Relaxed structures from a DFT study of the Cu adatom on fcc Cu(111)

They can include metastable forms and reference structures, such as a clean host or a free molecule. Learned potentials proposed many of the starting structures, and made any amorphous part.

The clean face (Cu5), relaxed in r2SCAN with the first 2 atoms held:
5
Lattice="2.5284 0 0 1.2642 2.1896 0 0 0 23" pbc="T T F"
Cu 1.264 0.73 6.5
Cu 0 0 8.564
Cu 2.528 1.46 10.623
Cu 1.264 0.73 12.683
Cu 0 0 14.723

A slab (Cu80), relaxed in r2SCAN with the first 32 atoms held:
80
Lattice="10.1135 0 0 -5.0567 8.7585 0 0 0 23" pbc="T T F"
Cu 1.264 0.73 6.5
Cu 3.793 0.73 6.5
Cu 6.321 0.73 6.5
Cu 8.849 0.73 6.5
Cu 0 2.92 6.5
Cu 2.528 2.92 6.5
Cu 5.057 2.92 6.5
Cu 7.585 2.92 6.5
Cu -1.264 5.109 6.5
Cu 1.264 5.109 6.5
Cu 3.793 5.109 6.5
Cu 6.321 5.109 6.5
Cu -2.528 7.299 6.5
Cu 0 7.299 6.5
Cu 2.528 7.299 6.5
Cu 5.057 7.299 6.5
Cu 0 0 8.564
Cu 2.528 0 8.564
Cu 5.057 0 8.564
Cu 7.585 0 8.564
Cu -1.264 2.19 8.564
Cu 1.264 2.19 8.564
Cu 3.793 2.19 8.564
Cu 6.321 2.19 8.564
Cu -2.528 4.379 8.564
Cu 0 4.379 8.564
Cu 2.528 4.379 8.564
Cu 5.057 4.379 8.564
Cu -3.793 6.569 8.564
Cu -1.264 6.569 8.564
Cu 1.264 6.569 8.564
Cu 3.793 6.569 8.564
Cu 0 1.46 10.612
Cu 2.528 1.46 10.612
Cu 5.057 1.46 10.612
Cu 7.585 1.46 10.612
Cu -1.264 3.649 10.612
Cu 1.264 3.649 10.612
Cu 3.793 3.649 10.612
Cu 6.321 3.649 10.612
Cu -2.528 5.839 10.612
Cu 0 5.839 10.612
Cu 2.528 5.839 10.612
Cu 5.057 5.839 10.612
Cu -3.793 8.029 10.612
Cu -1.264 8.029 10.612
Cu 1.264 8.029 10.612
Cu 3.793 8.029 10.612
Cu 1.264 0.73 12.66
Cu 3.793 0.73 12.66
Cu 6.321 0.73 12.66
Cu 8.849 0.73 12.66
Cu 0 2.92 12.66
Cu 2.528 2.92 12.66
Cu 5.057 2.92 12.66
Cu 7.585 2.92 12.66
Cu -1.264 5.109 12.66
Cu 1.264 5.109 12.66
Cu 3.793 5.109 12.66
Cu 6.321 5.109 12.66
Cu -2.528 7.299 12.66
Cu 0 7.299 12.66
Cu 2.528 7.299 12.66
Cu 5.057 7.299 12.66
Cu 0 0 14.701
Cu 2.528 0 14.701
Cu 5.057 0 14.701
Cu 7.585 0 14.701
Cu -1.264 2.19 14.701
Cu 1.264 2.19 14.701
Cu 3.793 2.19 14.701
Cu 6.321 2.19 14.701
Cu -2.528 4.379 14.701
Cu 0 4.379 14.701
Cu 2.528 4.379 14.701
Cu 5.057 4.379 14.701
Cu -3.793 6.569 14.701
Cu -1.264 6.569 14.701
Cu 1.264 6.569 14.701
Cu 3.793 6.569 14.701

A slab (Cu81), relaxed in r2SCAN with the first 32 atoms held:
81
Lattice="10.1135 0 0 -5.0567 8.7585 0 0 0 23" pbc="T T F"
Cu 1.264 0.73 6.5
Cu 3.793 0.73 6.5
Cu 6.321 0.73 6.5
Cu 8.849 0.73 6.5
Cu 0 2.92 6.5
Cu 2.528 2.92 6.5
Cu 5.057 2.92 6.5
Cu 7.585 2.92 6.5
Cu -1.264 5.109 6.5
Cu 1.264 5.109 6.5
Cu 3.793 5.109 6.5
Cu 6.321 5.109 6.5
Cu -2.528 7.299 6.5
Cu 0 7.299 6.5
Cu 2.528 7.299 6.5
Cu 5.057 7.299 6.5
Cu 0 0 8.564
Cu 2.528 0 8.564
Cu 5.057 0 8.564
Cu 7.585 0 8.564
Cu -1.264 2.19 8.564
Cu 1.264 2.19 8.564
Cu 3.793 2.19 8.564
Cu 6.321 2.19 8.564
Cu -2.528 4.379 8.564
Cu 0 4.379 8.564
Cu 2.528 4.379 8.564
Cu 5.057 4.379 8.564
Cu -3.793 6.569 8.564
Cu -1.264 6.569 8.564
Cu 1.264 6.569 8.564
Cu 3.793 6.569 8.564
Cu -0.003 1.46 10.609
Cu 2.528 1.46 10.603
Cu 5.06 1.46 10.609
Cu 7.585 1.458 10.621
Cu -1.263 3.649 10.616
Cu 6.32 3.649 10.616
Cu 1.262 3.652 10.609
Cu 3.795 3.652 10.609
Cu -2.528 5.84 10.616
Cu 0.002 5.84 10.621
Cu 2.528 5.838 10.62
Cu 5.055 5.84 10.621
Cu -3.794 8.025 10.609
Cu -1.263 8.025 10.609
Cu 1.263 8.029 10.62
Cu 3.794 8.029 10.62
Cu 1.265 0.73 12.647
Cu 3.792 0.73 12.647
Cu 2.528 2.918 12.647
Cu 6.315 0.729 12.675
Cu 8.855 0.729 12.675
Cu 0.004 2.917 12.664
Cu 5.053 2.917 12.664
Cu 7.585 2.92 12.662
Cu -1.264 5.109 12.662
Cu 1.267 5.104 12.675
Cu 3.79 5.104 12.675
Cu 6.321 5.109 12.662
Cu -2.528 7.303 12.664
Cu -0.003 7.304 12.675
Cu 2.528 7.299 12.668
Cu 5.059 7.304 12.675
Cu 0.008 0.004 14.731
Cu 5.049 0.004 14.731
Cu 1.239 2.204 14.7
Cu 3.818 2.204 14.7
Cu 6.328 2.192 14.707
Cu 8.842 2.192 14.707
Cu -2.528 4.379 14.706
Cu -0.005 4.384 14.707
Cu 2.529 4.37 14.731
Cu 5.062 4.384 14.707
Cu -1.262 6.561 14.707
Cu 1.265 6.569 14.711
Cu 3.792 6.569 14.711
Cu 6.319 6.561 14.707
Cu -2.528 8.729 14.7
Cu 2.528 8.757 14.711
Cu 2.529 1.458 16.522

A slab (Cu81), relaxed in r2SCAN with the first 32 atoms held:
81
Lattice="10.1135 0 0 -5.0567 8.7585 0 0 0 23" pbc="T T F"
Cu 1.264 0.73 6.5
Cu 3.793 0.73 6.5
Cu 6.321 0.73 6.5
Cu 8.849 0.73 6.5
Cu 0 2.92 6.5
Cu 2.528 2.92 6.5
Cu 5.057 2.92 6.5
Cu 7.585 2.92 6.5
Cu -1.264 5.109 6.5
Cu 1.264 5.109 6.5
Cu 3.793 5.109 6.5
Cu 6.321 5.109 6.5
Cu -2.528 7.299 6.5
Cu 0 7.299 6.5
Cu 2.528 7.299 6.5
Cu 5.057 7.299 6.5
Cu 0 0 8.564
Cu 2.528 0 8.564
Cu 5.057 0 8.564
Cu 7.585 0 8.564
Cu -1.264 2.19 8.564
Cu 1.264 2.19 8.564
Cu 3.793 2.19 8.564
Cu 6.321 2.19 8.564
Cu -2.528 4.379 8.564
Cu 0 4.379 8.564
Cu 2.528 4.379 8.564
Cu 5.057 4.379 8.564
Cu -3.793 6.569 8.564
Cu -1.264 6.569 8.564
Cu 1.264 6.569 8.564
Cu 3.793 6.569 8.564
Cu -0.001 1.459 10.617
Cu 2.529 1.459 10.617
Cu 5.058 1.46 10.618
Cu 7.584 1.46 10.618
Cu -1.264 3.649 10.612
Cu 1.264 3.65 10.617
Cu 3.792 3.649 10.612
Cu 6.321 3.645 10.603
Cu -2.525 5.841 10.603
Cu 0 5.84 10.618
Cu 2.529 5.84 10.618
Cu 5.053 5.841 10.603
Cu -3.792 8.029 10.612
Cu -1.264 8.027 10.618
Cu 1.264 8.028 10.624
Cu 3.792 8.027 10.618
Cu 6.321 5.109 12.63
Cu 1.264 0.727 12.666
Cu 3.794 0.729 12.664
Cu 6.321 0.735 12.677
Cu 8.848 0.729 12.664
Cu -0.002 2.921 12.665
Cu 2.531 2.921 12.666
Cu 5.061 2.923 12.665
Cu 7.581 2.923 12.665
Cu -1.269 5.111 12.665
Cu 1.264 5.111 12.664
Cu 3.798 5.111 12.665
Cu -2.53 7.293 12.665
Cu -0.004 7.296 12.677
Cu 2.533 7.296 12.677
Cu 5.058 7.293 12.665
Cu -0.003 0.005 14.705
Cu 2.531 0.005 14.705
Cu 5.057 0 14.713
Cu 7.586 0 14.713
Cu -1.26 2.184 14.705
Cu 1.264 2.189 14.706
Cu 3.789 2.184 14.705
Cu 6.321 2.196 14.734
Cu -2.506 4.366 14.703
Cu 0.007 4.378 14.705
Cu 2.522 4.378 14.705
Cu 5.035 4.366 14.703
Cu -3.792 6.594 14.703
Cu -1.27 6.565 14.734
Cu 1.264 6.568 14.713
Cu 3.799 6.565 14.734
Cu 6.322 5.108 16.53

The clean face (Cu6), relaxed in r2SCAN with the first 3 atoms held:
6
Lattice="2.5284 0 0 1.2642 2.1896 0 0 0 25" pbc="T T F"
Cu 2.528 1.46 6.5
Cu 1.264 0.73 8.564
Cu 0 0 10.629
Cu 2.528 1.46 12.696
Cu 1.264 0.73 14.757
Cu 0 0 16.801

A slab (Cu150), relaxed in r2SCAN with the first 75 atoms held:
150
Lattice="12.6418 0 0 -6.3209 10.9482 0 0 0 25" pbc="T T F"
Cu 0 1.46 6.5
Cu 2.528 1.46 6.5
Cu 5.057 1.46 6.5
Cu 7.585 1.46 6.5
Cu 10.114 1.46 6.5
Cu -1.264 3.649 6.5
Cu 1.264 3.649 6.5
Cu 3.793 3.649 6.5
Cu 6.321 3.649 6.5
Cu 8.849 3.649 6.5
Cu -2.528 5.839 6.5
Cu 0 5.839 6.5
Cu 2.528 5.839 6.5
Cu 5.057 5.839 6.5
Cu 7.585 5.839 6.5
Cu -3.793 8.029 6.5
Cu -1.264 8.029 6.5
Cu 1.264 8.029 6.5
Cu 3.793 8.029 6.5
Cu 6.321 8.029 6.5
Cu -5.057 10.218 6.5
Cu -2.528 10.218 6.5
Cu 0 10.218 6.5
Cu 2.528 10.218 6.5
Cu 5.057 10.218 6.5
Cu 1.264 0.73 8.564
Cu 3.793 0.73 8.564
Cu 6.321 0.73 8.564
Cu 8.849 0.73 8.564
Cu 11.378 0.73 8.564
Cu 0 2.919 8.564
Cu 2.528 2.919 8.564
Cu 5.057 2.919 8.564
Cu 7.585 2.919 8.564
Cu 10.114 2.919 8.564
Cu -1.264 5.109 8.564
Cu 1.264 5.109 8.564
Cu 3.793 5.109 8.564
Cu 6.321 5.109 8.564
Cu 8.849 5.109 8.564
Cu -2.528 7.299 8.564
Cu 0 7.299 8.564
Cu 2.528 7.299 8.564
Cu 5.057 7.299 8.564
Cu 7.585 7.299 8.564
Cu -3.793 9.488 8.564
Cu -1.264 9.488 8.564
Cu 1.264 9.488 8.564
Cu 3.793 9.488 8.564
Cu 6.321 9.488 8.564
Cu 0 0 10.629
Cu 2.528 0 10.629
Cu 5.057 0 10.629
Cu 7.585 0 10.629
Cu 10.114 0 10.629
Cu -1.264 2.19 10.629
Cu 1.264 2.19 10.629
Cu 3.793 2.19 10.629
Cu 6.321 2.19 10.629
Cu 8.849 2.19 10.629
Cu -2.528 4.379 10.629
Cu 0 4.379 10.629
Cu 2.528 4.379 10.629
Cu 5.057 4.379 10.629
Cu 7.585 4.379 10.629
Cu -3.793 6.569 10.629
Cu -1.264 6.569 10.629
Cu 1.264 6.569 10.629
Cu 3.793 6.569 10.629
Cu 6.321 6.569 10.629
Cu -5.057 8.758 10.629
Cu -2.528 8.758 10.629
Cu 0 8.758 10.629
Cu 2.528 8.758 10.629
Cu 5.057 8.758 10.629
Cu 0 1.46 12.685
Cu 2.528 1.46 12.685
Cu 5.057 1.46 12.685
Cu 7.585 1.46 12.685
Cu 10.114 1.46 12.685
Cu -1.264 3.649 12.685
Cu 1.264 3.649 12.685
Cu 3.793 3.649 12.685
Cu 6.321 3.649 12.685
Cu 8.849 3.649 12.685
Cu -2.528 5.839 12.685
Cu 0 5.839 12.685
Cu 2.528 5.839 12.685
Cu 5.057 5.839 12.685
Cu 7.585 5.839 12.685
Cu -3.793 8.029 12.685
Cu -1.264 8.029 12.685
Cu 1.264 8.029 12.685
Cu 3.793 8.029 12.685
Cu 6.321 8.029 12.685
Cu -5.057 10.218 12.685
Cu -2.528 10.218 12.685
Cu 0 10.218 12.685
Cu 2.528 10.218 12.685
Cu 5.057 10.218 12.685
Cu 1.264 0.73 14.731
Cu 3.793 0.73 14.731
Cu 6.321 0.73 14.731
Cu 8.849 0.73 14.731
Cu 11.378 0.73 14.731
Cu 0 2.919 14.731
Cu 2.528 2.919 14.731
Cu 5.057 2.919 14.731
Cu 7.585 2.919 14.731
Cu 10.114 2.919 14.731
Cu -1.264 5.109 14.731
Cu 1.264 5.109 14.731
Cu 3.793 5.109 14.731
Cu 6.321 5.109 14.731
Cu 8.849 5.109 14.731
Cu -2.528 7.299 14.731
Cu 0 7.299 14.731
Cu 2.528 7.299 14.731
Cu 5.057 7.299 14.731
Cu 7.585 7.299 14.731
Cu -3.793 9.488 14.731
Cu -1.264 9.488 14.731
Cu 1.264 9.488 14.731
Cu 3.793 9.488 14.731
Cu 6.321 9.488 14.731
Cu 0 0 16.775
Cu 2.528 0 16.775
Cu 5.057 0 16.775
Cu 7.585 0 16.775
Cu 10.114 0 16.775
Cu -1.264 2.19 16.775
Cu 1.264 2.19 16.775
Cu 3.793 2.19 16.775
Cu 6.321 2.19 16.775
Cu 8.849 2.19 16.775
Cu -2.528 4.379 16.775
Cu 0 4.379 16.775
Cu 2.528 4.379 16.775
Cu 5.057 4.379 16.775
Cu 7.585 4.379 16.775
Cu -3.793 6.569 16.775
Cu -1.264 6.569 16.775
Cu 1.264 6.569 16.775
Cu 3.793 6.569 16.775
Cu 6.321 6.569 16.775
Cu -5.057 8.758 16.775
Cu -2.528 8.758 16.775
Cu 0 8.758 16.775
Cu 2.528 8.758 16.775
Cu 5.057 8.758 16.775

A slab (Cu151), relaxed in r2SCAN with the first 75 atoms held:
151
Lattice="12.6418 0 0 -6.3209 10.9482 0 0 0 25" pbc="T T F"
Cu 0 1.46 6.5
Cu 2.528 1.46 6.5
Cu 5.057 1.46 6.5
Cu 7.585 1.46 6.5
Cu 10.114 1.46 6.5
Cu -1.264 3.649 6.5
Cu 1.264 3.649 6.5
Cu 3.793 3.649 6.5
Cu 6.321 3.649 6.5
Cu 8.849 3.649 6.5
Cu -2.528 5.839 6.5
Cu 0 5.839 6.5
Cu 2.528 5.839 6.5
Cu 5.057 5.839 6.5
Cu 7.585 5.839 6.5
Cu -3.793 8.029 6.5
Cu -1.264 8.029 6.5
Cu 1.264 8.029 6.5
Cu 3.793 8.029 6.5
Cu 6.321 8.029 6.5
Cu -5.057 10.218 6.5
Cu -2.528 10.218 6.5
Cu 0 10.218 6.5
Cu 2.528 10.218 6.5
Cu 5.057 10.218 6.5
Cu 1.264 0.73 8.564
Cu 3.793 0.73 8.564
Cu 6.321 0.73 8.564
Cu 8.849 0.73 8.564
Cu 11.378 0.73 8.564
Cu 0 2.919 8.564
Cu 2.528 2.919 8.564
Cu 5.057 2.919 8.564
Cu 7.585 2.919 8.564
Cu 10.114 2.919 8.564
Cu -1.264 5.109 8.564
Cu 1.264 5.109 8.564
Cu 3.793 5.109 8.564
Cu 6.321 5.109 8.564
Cu 8.849 5.109 8.564
Cu -2.528 7.299 8.564
Cu 0 7.299 8.564
Cu 2.528 7.299 8.564
Cu 5.057 7.299 8.564
Cu 7.585 7.299 8.564
Cu -3.793 9.488 8.564
Cu -1.264 9.488 8.564
Cu 1.264 9.488 8.564
Cu 3.793 9.488 8.564
Cu 6.321 9.488 8.564
Cu 0 0 10.629
Cu 2.528 0 10.629
Cu 5.057 0 10.629
Cu 7.585 0 10.629
Cu 10.114 0 10.629
Cu -1.264 2.19 10.629
Cu 1.264 2.19 10.629
Cu 3.793 2.19 10.629
Cu 6.321 2.19 10.629
Cu 8.849 2.19 10.629
Cu -2.528 4.379 10.629
Cu 0 4.379 10.629
Cu 2.528 4.379 10.629
Cu 5.057 4.379 10.629
Cu 7.585 4.379 10.629
Cu -3.793 6.569 10.629
Cu -1.264 6.569 10.629
Cu 1.264 6.569 10.629
Cu 3.793 6.569 10.629
Cu 6.321 6.569 10.629
Cu -5.057 8.758 10.629
Cu -2.528 8.758 10.629
Cu 0 8.758 10.629
Cu 2.528 8.758 10.629
Cu 5.057 8.758 10.629
Cu -0.003 1.46 12.681
Cu 2.528 1.459 12.677
Cu 5.059 1.46 12.681
Cu 7.583 1.458 12.69
Cu 10.115 1.458 12.689
Cu -1.263 3.649 12.687
Cu 6.32 3.649 12.687
Cu 8.849 3.648 12.683
Cu 1.262 3.651 12.681
Cu 3.795 3.651 12.681
Cu -2.527 5.839 12.683
Cu 0.002 5.838 12.69
Cu 2.528 5.836 12.69
Cu 5.055 5.838 12.69
Cu 7.584 5.839 12.683
Cu -3.792 8.029 12.687
Cu -1.264 8.031 12.69
Cu 1.265 8.028 12.684
Cu 3.792 8.028 12.684
Cu 6.32 8.03 12.689
Cu -5.057 10.215 12.681
Cu -2.528 10.215 12.681
Cu -0.002 10.219 12.69
Cu 2.528 10.218 12.684
Cu 5.059 10.219 12.69
Cu 1.265 0.73 14.717
Cu 3.792 0.73 14.716
Cu 6.313 0.73 14.742
Cu 8.849 0.728 14.732
Cu 11.385 0.73 14.742
Cu 0.004 2.917 14.733
Cu 2.528 2.918 14.716
Cu 5.054 2.917 14.733
Cu 7.586 2.919 14.729
Cu 10.113 2.919 14.729
Cu -1.264 5.109 14.729
Cu 1.267 5.102 14.742
Cu 3.789 5.102 14.742
Cu 6.321 5.109 14.729
Cu 8.85 5.109 14.726
Cu -2.528 7.298 14.729
Cu 0.002 7.299 14.732
Cu 2.528 7.297 14.731
Cu 5.055 7.299 14.732
Cu 7.585 7.298 14.729
Cu -3.793 9.492 14.734
Cu -1.268 9.494 14.742
Cu 1.264 9.488 14.731
Cu 3.793 9.488 14.731
Cu 6.325 9.494 14.742
Cu 0.008 0.003 16.802
Cu 5.048 0.005 16.802
Cu 1.238 2.204 16.771
Cu 3.82 2.205 16.77
Cu 6.332 2.192 16.777
Cu 8.85 2.188 16.773
Cu 11.367 2.192 16.777
Cu -0.008 4.385 16.777
Cu 2.529 4.368 16.803
Cu 5.065 4.386 16.777
Cu 7.588 4.38 16.771
Cu 10.111 4.38 16.771
Cu -1.263 6.568 16.773
Cu 1.266 6.567 16.776
Cu 3.791 6.567 16.776
Cu 6.32 6.569 16.773
Cu 8.849 6.565 16.771
Cu -2.526 8.747 16.778
Cu 7.583 8.747 16.777
Cu 0 8.759 16.776
Cu 2.528 8.758 16.772
Cu 5.057 8.759 16.776
Cu -3.792 10.916 16.772
Cu 1.263 10.947 16.776
Cu 3.794 10.946 16.776
Cu 2.533 1.463 18.59

A slab (Cu151), relaxed in r2SCAN with the first 75 atoms held:
151
Lattice="12.6418 0 0 -6.3209 10.9482 0 0 0 25" pbc="T T F"
Cu 0 1.46 6.5
Cu 2.528 1.46 6.5
Cu 5.057 1.46 6.5
Cu 7.585 1.46 6.5
Cu 10.114 1.46 6.5
Cu -1.264 3.649 6.5
Cu 1.264 3.649 6.5
Cu 3.793 3.649 6.5
Cu 6.321 3.649 6.5
Cu 8.849 3.649 6.5
Cu -2.528 5.839 6.5
Cu 0 5.839 6.5
Cu 2.528 5.839 6.5
Cu 5.057 5.839 6.5
Cu 7.585 5.839 6.5
Cu -3.793 8.029 6.5
Cu -1.264 8.029 6.5
Cu 1.264 8.029 6.5
Cu 3.793 8.029 6.5
Cu 6.321 8.029 6.5
Cu -5.057 10.218 6.5
Cu -2.528 10.218 6.5
Cu 0 10.218 6.5
Cu 2.528 10.218 6.5
Cu 5.057 10.218 6.5
Cu 1.264 0.73 8.564
Cu 3.793 0.73 8.564
Cu 6.321 0.73 8.564
Cu 8.849 0.73 8.564
Cu 11.378 0.73 8.564
Cu 0 2.919 8.564
Cu 2.528 2.919 8.564
Cu 5.057 2.919 8.564
Cu 7.585 2.919 8.564
Cu 10.114 2.919 8.564
Cu -1.264 5.109 8.564
Cu 1.264 5.109 8.564
Cu 3.793 5.109 8.564
Cu 6.321 5.109 8.564
Cu 8.849 5.109 8.564
Cu -2.528 7.299 8.564
Cu 0 7.299 8.564
Cu 2.528 7.299 8.564
Cu 5.057 7.299 8.564
Cu 7.585 7.299 8.564
Cu -3.793 9.488 8.564
Cu -1.264 9.488 8.564
Cu 1.264 9.488 8.564
Cu 3.793 9.488 8.564
Cu 6.321 9.488 8.564
Cu 0 0 10.629
Cu 2.528 0 10.629
Cu 5.057 0 10.629
Cu 7.585 0 10.629
Cu 10.114 0 10.629
Cu -1.264 2.19 10.629
Cu 1.264 2.19 10.629
Cu 3.793 2.19 10.629
Cu 6.321 2.19 10.629
Cu 8.849 2.19 10.629
Cu -2.528 4.379 10.629
Cu 0 4.379 10.629
Cu 2.528 4.379 10.629
Cu 5.057 4.379 10.629
Cu 7.585 4.379 10.629
Cu -3.793 6.569 10.629
Cu -1.264 6.569 10.629
Cu 1.264 6.569 10.629
Cu 3.793 6.569 10.629
Cu 6.321 6.569 10.629
Cu -5.057 8.758 10.629
Cu -2.528 8.758 10.629
Cu 0 8.758 10.629
Cu 2.528 8.758 10.629
Cu 5.057 8.758 10.629
Cu -0.003 1.462 12.676
Cu 2.532 1.462 12.677
Cu 5.056 1.46 12.688
Cu 7.585 1.46 12.685
Cu 10.115 1.46 12.688
Cu -1.264 3.648 12.688
Cu 1.264 3.649 12.684
Cu 3.792 3.648 12.688
Cu 6.32 3.648 12.688
Cu 8.851 3.648 12.688
Cu -2.529 5.839 12.685
Cu 0.001 5.838 12.686
Cu 2.528 5.838 12.685
Cu 5.057 5.839 12.685
Cu 7.585 5.84 12.688
Cu -3.793 8.029 12.688
Cu -1.265 8.03 12.686
Cu 1.264 8.029 12.682
Cu 3.794 8.03 12.685
Cu 6.322 8.029 12.688
Cu -5.057 10.214 12.676
Cu -2.529 10.219 12.683
Cu -0.001 10.219 12.686
Cu 2.53 10.219 12.686
Cu 5.057 10.219 12.683
Cu 1.264 0.73 14.701
Cu 3.788 0.731 14.734
Cu 6.321 0.731 14.729
Cu 8.85 0.731 14.729
Cu 11.383 0.731 14.734
Cu 0.001 2.914 14.734
Cu 2.527 2.914 14.734
Cu 5.051 2.916 14.742
Cu 7.585 2.919 14.731
Cu 10.12 2.916 14.742
Cu -1.265 5.108 14.729
Cu 1.264 5.105 14.732
Cu 3.793 5.109 14.729
Cu 6.321 5.109 14.731
Cu 8.85 5.109 14.731
Cu -2.529 7.298 14.729
Cu 0 7.299 14.728
Cu 2.529 7.299 14.728
Cu 5.058 7.298 14.729
Cu 7.585 7.305 14.742
Cu -3.796 9.492 14.734
Cu -1.267 9.49 14.732
Cu 1.264 9.488 14.728
Cu 3.796 9.49 14.732
Cu 6.325 9.492 14.734
Cu 7.585 0 16.772
Cu -1.259 2.187 16.805
Cu 1.265 2.216 16.774
Cu 3.788 2.187 16.806
Cu 6.32 2.189 16.776
Cu 8.85 2.189 16.776
Cu -2.528 4.378 16.776
Cu -0.003 4.387 16.774
Cu 2.532 4.387 16.774
Cu 5.056 4.378 16.777
Cu 7.585 4.379 16.773
Cu -3.792 6.569 16.777
Cu -1.264 6.568 16.772
Cu 1.265 6.571 16.771
Cu 3.793 6.568 16.772
Cu 6.321 6.569 16.777
Cu -5.056 8.764 16.805
Cu -2.522 8.751 16.774
Cu 0.002 8.757 16.771
Cu 2.527 8.757 16.771
Cu 5.051 8.752 16.774
Cu -3.768 10.934 16.773
Cu -1.255 10.946 16.774
Cu 3.784 10.946 16.774
Cu 6.298 10.934 16.774
Cu 1.266 0.729 18.599
